Relaxed point defects in K7CsSi8 (Pa-3)

Each is one defect in a periodic cell, named by the atoms that it adds and removes. Nearby atoms may have rearranged, and its site needn't be the most stable one. Unless it was free, the lattice is the bulk crystal's, which may come from another functional.

Si in place of one Cs atom (Cs3K28Si33, charge -2, atomic moments summing to 1 μB), relaxed in r2SCAN:
64
Lattice="13.01 0 0 0 13.01 0 0 0 13.01" pbc="T T T"
K 12.99 0.005 0.006
K 10.023 2.489 0.546
K 9.53 8.846 0.596
Si 2.755 1.184 0.921
Si 3.683 7.692 0.878
Si 0.915 2.767 1.186
Si 5.544 9.254 1.211
K 5.965 3.577 2.407
K 0.558 10.035 2.48
Si 2.74 2.746 2.739
Si 5.253 7.335 2.688
Si 1.18 0.927 2.771
Si 3.733 9.168 2.783
K 10.527 12.46 2.975
K 8.492 6.101 3.547
K 4.159 12.412 3.476
K 2.41 5.975 3.566
Si 7.68 0.878 3.675
Si 9.157 2.781 3.719
Si 11.802 7.467 3.745
Si 10.238 9.286 3.832
K 12.396 3.492 4.158
K 6.919 9.438 4.517
Si 7.328 2.693 5.245
Si 12.136 9.324 5.314
Si 9.247 1.214 5.535
Si 10.32 7.758 5.66
K 3.557 2.412 5.97
K 3.578 8.486 6.102
Cs 0.001 0 6.504
K 0.008 6.518 6.499
Si 6.49 6.472 6.49
K 6.501 13.004 6.487
K 9.441 4.518 6.911
K 9.453 10.599 7.027
Si 2.692 5.248 7.343
Si 3.762 11.793 7.472
Si 0.861 3.697 7.677
Si 5.683 10.319 7.763
K 6.083 3.529 8.509
K 0.621 9.52 8.854
Si 2.756 3.714 9.166
Si 1.206 5.545 9.254
Si 3.864 10.241 9.3
Si 5.34 12.147 9.317
K 4.523 6.908 9.443
K 10.612 7.016 9.435
K 8.857 0.598 9.512
K 2.482 0.539 10.046
Si 9.28 3.834 10.238
Si 10.294 10.248 10.246
Si 11.835 12.083 10.236
Si 7.758 5.667 10.302
K 12.458 2.965 10.52
K 7.06 9.45 10.599
Si 7.456 3.761 11.796
Si 12.097 10.244 11.823
Si 9.311 5.329 12.13
Si 10.238 11.81 12.065
K 3.477 4.152 12.403
K 2.971 10.53 12.468
Cs 6.504 0.002 13.005
K 6.493 6.513 12.993
Cs 13.007 6.504 13.008

Si in place of one Cs atom (Cs3K28Si33, charge -4, atomic moments summing to 0.3 μB), relaxed in r2SCAN:
64
Lattice="13.01 0 0 0 13.01 0 0 0 13.01" pbc="T T T"
K 12.99 0.003 0.006
Cs 13.007 6.502 -0.001
K 10.02 2.448 0.57
K 9.522 8.842 0.602
Si 3.661 7.73 0.839
Si 2.769 1.203 0.958
Si 0.937 2.785 1.215
Si 5.539 9.266 1.185
K 5.979 3.599 2.439
K 0.563 10.043 2.434
Si 5.225 7.347 2.656
Si 1.192 0.953 2.799
Si 2.76 2.773 2.773
Si 3.729 9.189 2.76
K 10.547 12.45 2.983
K 4.169 12.417 3.492
K 2.405 6.006 3.563
K 8.443 6.102 3.648
Si 7.692 0.859 3.661
Si 9.156 2.777 3.732
Si 11.842 7.473 3.739
Si 10.265 9.281 3.828
K 12.385 3.499 4.186
K 6.929 9.342 4.565
Si 7.332 2.678 5.247
Si 12.182 9.342 5.287
Si 9.247 1.19 5.529
Si 10.364 7.764 5.657
K 3.571 2.442 5.998
K 3.659 8.421 6.095
Cs 0.001 0.001 6.505
K 0.009 6.517 6.501
Si 6.489 6.471 6.488
K 6.501 13.004 6.486
K 9.358 4.582 6.917
K 9.442 10.573 6.997
Si 2.649 5.242 7.348
Si 3.759 11.82 7.479
Si 0.813 3.679 7.705
Si 5.676 10.337 7.76
K 6.074 3.625 8.457
K 0.631 9.516 8.828
Si 2.728 3.717 9.171
Si 1.166 5.538 9.262
K 4.577 6.904 9.343
Si 3.863 10.247 9.288
Si 5.327 12.167 9.332
K 10.62 6.98 9.44
K 8.846 0.593 9.493
K 2.464 0.551 10.039
Si 10.274 10.218 10.21
Si 11.82 12.055 10.208
Si 9.287 3.814 10.263
Si 7.788 5.656 10.333
K 12.454 2.955 10.562
K 7.047 9.434 10.566
Si 7.459 3.751 11.818
Si 12.073 10.224 11.795
Si 10.222 11.787 12.028
Si 9.331 5.291 12.172
K 3.483 4.154 12.399
K 2.974 10.575 12.443
Cs 6.506 0.002 13.007
K 6.491 6.512 12.991

Si in place of one K atom (Cs4K27Si33, charge +3), relaxed in r2SCAN:
64
Lattice="13.01 0 0 0 13.01 0 0 0 13.01" pbc="T T T"
Cs 6.498 0.007 0.003
Si 13 0.006 0.006
K 6.498 6.509 0.005
Si 2.33 0.668 0.478
K 9.985 2.57 0.538
K 9.516 8.969 0.616
Si 0.461 2.352 0.663
Si 3.709 7.588 0.966
Si 5.536 9.204 1.184
Si 2.212 2.234 2.23
Si 0.644 0.484 2.349
K 6.073 3.681 2.405
K 0.529 10.006 2.567
Si 5.324 7.389 2.795
Si 3.73 9.183 2.763
K 8.905 6.052 3.032
K 10.435 12.475 3.021
K 4.035 12.403 3.49
Si 7.571 0.967 3.716
Si 9.164 2.766 3.739
K 2.399 6.09 3.678
Si 11.828 7.473 3.814
Si 10.243 9.273 3.832
K 12.38 3.515 4.041
K 6.96 9.984 4.097
Si 7.368 2.794 5.333
Si 12.038 9.304 5.428
Si 9.188 1.187 5.544
Si 10.215 7.682 5.629
K 3.026 8.921 6.05
K 3.661 2.411 6.09
K 6.498 0 6.504
Cs 12.999 0.014 6.51
Cs 6.494 6.509 6.506
K 13.008 6.52 6.512
K 9.325 10.605 6.929
K 9.967 4.108 6.963
Si 2.781 5.337 7.389
Si 3.803 11.837 7.476
Si 0.948 3.726 7.585
Si 5.62 10.226 7.688
K 6.034 3.034 8.914
K 0.612 9.526 8.977
Si 2.745 3.738 9.179
Si 1.171 5.548 9.206
K 10.59 6.929 9.339
Si 3.828 10.262 9.284
Si 5.424 12.059 9.3
K 8.953 0.624 9.518
K 2.554 0.539 10.008
K 4.096 6.971 9.979
Si 9.259 3.838 10.25
Si 7.664 5.632 10.223
K 12.462 3.02 10.447
K 6.917 9.346 10.615
Si 12.333 12.55 10.67
Si 10.777 10.79 10.788
Si 7.457 3.815 11.833
Si 9.283 5.431 12.049
Si 12.536 10.676 12.347
K 3.482 4.053 12.393
K 3.007 10.451 12.483
Si 10.658 12.35 12.545
Cs 13.005 6.51 13.008

Si in place of one K atom (Cs4K27Si33, charge -1, atomic moments summing to 0.7 μB), loosely relaxed in r2SCAN:
64
Lattice="13.01 0 0 0 13.01 0 0 0 13.01" pbc="T T T"
K 6.497 6.518 0.011
Si 0.312 0.34 0.336
K 10.19 2.308 0.416
K 9.505 8.985 0.462
Si 2.664 1.064 0.822
Si 3.717 7.681 0.919
Si 0.825 2.655 1.037
Si 5.518 9.297 1.132
K 0.408 10.241 2.32
K 5.985 3.529 2.434
Si 1.056 0.825 2.641
Si 2.691 2.716 2.71
Si 3.707 9.276 2.713
K 10.617 12.537 2.747
Si 5.315 7.482 2.757
K 8.994 5.975 2.923
K 2.442 6.006 3.545
K 4.044 12.556 3.501
Si 7.663 0.933 3.729
Si 9.248 2.735 3.72
Si 11.874 7.456 3.727
Si 10.278 9.254 3.749
K 12.535 3.484 4.03
K 7.021 10.068 4.023
Si 7.456 2.771 5.326
Si 12.088 9.274 5.328
Si 9.282 1.155 5.532
Si 10.261 7.663 5.552
K 3.532 2.465 5.995
K 2.942 8.997 5.981
K 6.511 0.013 6.508
K 0.005 6.518 6.523
Cs 6.505 6.521 6.519
Cs 12.985 13.001 6.546
K 10.056 4.039 7.039
K 9.473 10.543 7.038
Si 2.752 5.336 7.484
Si 3.721 11.884 7.457
Si 0.913 3.736 7.679
Si 5.553 10.274 7.668
K 5.967 2.942 8.994
K 0.452 9.56 8.986
Si 2.71 3.721 9.269
Si 1.132 5.535 9.302
Si 3.75 10.287 9.257
Si 5.324 12.101 9.273
K 8.975 0.464 9.521
K 10.555 7.046 9.523
K 4.012 7.045 10.082
K 2.302 0.419 10.229
Si 9.252 3.755 10.296
Si 7.659 5.557 10.268
Si 10.271 10.288 10.271
Si 11.876 12.129 10.355
K 7.03 9.521 10.581
K 12.535 2.753 10.653
Si 7.442 3.733 11.88
Si 12.092 10.327 11.899
Si 9.256 5.331 12.105
Si 10.297 11.886 12.124
K 3.489 4.048 12.547
K 2.721 10.648 12.547
Cs 12.987 6.537 13.001
Cs 6.505 13.004 12.987

Si in place of one K atom (Cs4K27Si33, charge -3), loosely relaxed in r2SCAN:
64
Lattice="13.01 0 0 0 13.01 0 0 0 13.01" pbc="T T T"
Cs 6.482 0.012 0.007
Si 0.03 0.052 0.05
K 6.49 6.497 0.021
Cs 13.005 6.495 0.005
K 9.544 9.054 0.423
K 10.275 2.305 0.457
Si 2.444 0.935 0.723
Si 3.722 7.713 0.916
Si 0.688 2.556 0.983
Si 5.544 9.321 1.095
K 0.408 10.285 2.295
Si 0.896 0.766 2.539
K 5.946 3.511 2.487
Si 2.615 2.629 2.635
Si 5.319 7.535 2.747
Si 3.736 9.335 2.683
K 10.678 12.588 2.734
K 9.01 5.976 2.913
K 3.929 12.61 3.442
K 2.461 5.978 3.498
Si 7.682 0.931 3.742
Si 9.278 2.726 3.736
Si 11.877 7.499 3.699
Si 10.27 9.299 3.721
K 12.572 3.465 4.01
K 7.027 10.149 3.977
Si 7.484 2.763 5.34
Si 12.063 9.304 5.312
Si 9.295 1.141 5.544
Si 10.248 7.692 5.506
K 3.542 2.511 5.923
K 2.928 9.021 5.941
Cs -0.001 0.013 6.504
K 6.495 0.004 6.516
K 0.006 6.513 6.505
Cs 6.499 6.52 6.512
K 10.079 4.006 7.058
K 9.462 10.519 7.076
Si 2.76 5.32 7.523
Si 3.697 11.873 7.481
Si 0.937 3.719 7.697
Si 5.509 10.253 7.689
K 5.964 2.905 9.028
K 0.421 9.563 8.992
Si 2.714 3.711 9.306
Si 1.116 5.519 9.316
Si 3.711 10.284 9.285
Si 5.3 12.085 9.288
K 10.535 7.05 9.523
K 9.068 0.438 9.571
K 3.989 7.04 10.111
K 2.305 0.428 10.28
Si 9.264 3.725 10.321
Si 7.665 5.512 10.286
Si 10.364 10.398 10.364
Si 12.079 12.242 10.474
K 7.047 9.516 10.552
K 12.575 2.728 10.699
Si 7.46 3.7 11.912
Si 12.266 10.438 12.007
Si 9.267 5.321 12.113
Si 10.531 12.061 12.27
K 3.444 3.955 12.596
K 2.706 10.707 12.554

One K vacancy (Cs8K55Si64, charge -1), relaxed in r2SCAN:
127
Lattice="13.01 13.01 0 13.01 0 -13.01 0 13.01 -13.01" pbc="T T T"
K 18.935 16.54 -23.585
Si 14.008 13.779 -23.446
Si 15.607 15.608 -23.429
K 23.677 25.58 -23.262
Si 18.353 20.44 -23.238
K 21.959 19.04 -23.061
K 15.448 18.933 -22.494
Si 23.33 22.311 -22.265
K 12.526 16.45 -22.034
K 20.071 23.065 -21.967
Si 12.126 9.275 -20.691
Si 20.44 15.794 -20.678
Si 9.295 14.144 -20.482
Si 23.284 20.706 -20.477
K 16.535 15.447 -20.099
K 15.971 21.956 -19.993
Cs 13.011 12.993 -19.659
K 19.515 13.013 -19.514
Cs 19.555 19.554 -19.478
K 9.533 10.618 -19.033
K 23.066 17.064 -18.962
Si 16.761 11.826 -18.574
Si 15.793 18.352 -18.591
Si 13.965 16.748 -18.362
Si 18.556 23.28 -18.328
K 13.522 9.482 -17.108
K 19.039 15.971 -17.075
Si 16.788 10.24 -16.769
Si 15.779 16.768 -16.788
Si 14.194 18.574 -16.761
Si 14.14 5.537 -16.727
Si 5.33 12.121 -16.748
Si 18.362 12.054 -16.748
Si 16.766 23.325 -16.725
K 10.617 6.987 -16.49
K 8.914 13.522 -16.538
K 22.032 13.493 -16.445
K 15.441 13.51 -16.005
K 17.065 20.067 -15.965
Si 10.261 10.26 -15.76
Si 11.839 12.071 -15.781
Si 9.252 16.787 -15.78
Si 20.704 18.555 -15.751
Si 22.307 16.764 -15.705
K 6.987 9.529 -15.405
K 25.574 15.764 -15.359
K 12.51 16.006 -15.441
Si 12.072 10.24 -14.182
Si 7.446 16.76 -14.196
Si 20.481 16.726 -14.143
Si 9.271 18.362 -13.966
Si 12.246 23.451 -14.007
Si 9.273 5.329 -13.899
Si 10.24 11.838 -13.949
Si 23.456 12.016 -13.777
K 16.444 3.983 -13.497
K 16.005 10.579 -13.511
K 16.539 17.107 -13.523
K 15.769 23.669 -13.457
Cs 12.991 6.358 -13.012
K 6.506 6.507 -13.012
Cs 6.36 13.01 -13.03
K 13.011 13.01 -13.011
Cs 19.661 13.011 -12.992
Cs 13.03 19.66 -13.009
K 10.25 2.35 -12.565
K 9.482 8.915 -12.498
K 10.015 15.441 -12.51
K 9.576 22.036 -12.524
Si 2.566 14.003 -12.244
Si 16.749 7.658 -12.055
Si 15.781 14.182 -12.072
Si 16.748 20.691 -12.123
Si 13.774 2.566 -12.015
Si 5.54 9.295 -11.878
Si 18.575 9.26 -11.826
Si 13.949 15.781 -11.84
K 0.448 10.257 -10.662
K 13.511 10.015 -10.58
K 19.033 16.491 -10.616
Si 5.318 7.465 -10.271
Si 3.714 9.256 -10.316
Si 15.759 15.761 -10.261
Si 16.769 9.233 -10.242
Si 14.182 13.95 -10.24
K 8.955 5.954 -10.056
K 10.579 12.51 -10.016
K 3.991 12.528 -9.576
K 17.107 12.498 -9.482
K 15.405 19.034 -9.531
Si 9.255 2.697 -9.297
Si 11.826 7.446 -9.259
Si 20.693 13.899 -9.275
Si 7.658 13.966 -9.272
Si 9.233 15.78 -9.252
Si 11.881 20.484 -9.296
Si 10.242 9.253 -9.233
K 6.982 10.05 -8.946
K 12.499 16.538 -8.914
Si 7.465 2.74 -7.694
Si 12.056 9.271 -7.658
Si 10.227 7.668 -7.43
Si 9.259 14.195 -7.446
K 2.954 8.958 -7.06
K 16.488 15.403 -6.988
K 6.506 -0.001 -6.507
K 0.002 6.505 -6.507
Cs 6.467 6.467 -6.543
K 13.01 6.504 -6.506
Cs 13.01 13.027 -6.362
K 10.05 4.064 -6.028
K 9.485 10.572 -5.922
Si 2.738 5.314 -5.545
Si 16.727 11.877 -5.541
Si 5.581 10.228 -5.343
Si 13.896 16.745 -5.331
K 5.951 2.955 -4.055
K 13.495 9.57 -3.989
Si 2.692 3.71 -3.757
K 10.573 7.087 -3.526
K 4.061 6.981 -2.961
K 2.347 0.441 -2.759
Si 7.668 5.58 -2.784
Si 10.414 10.413 -2.594
Si 12.015 12.24 -2.573
K 7.086 9.481 -2.437
K 6.504 6.506 -0.002
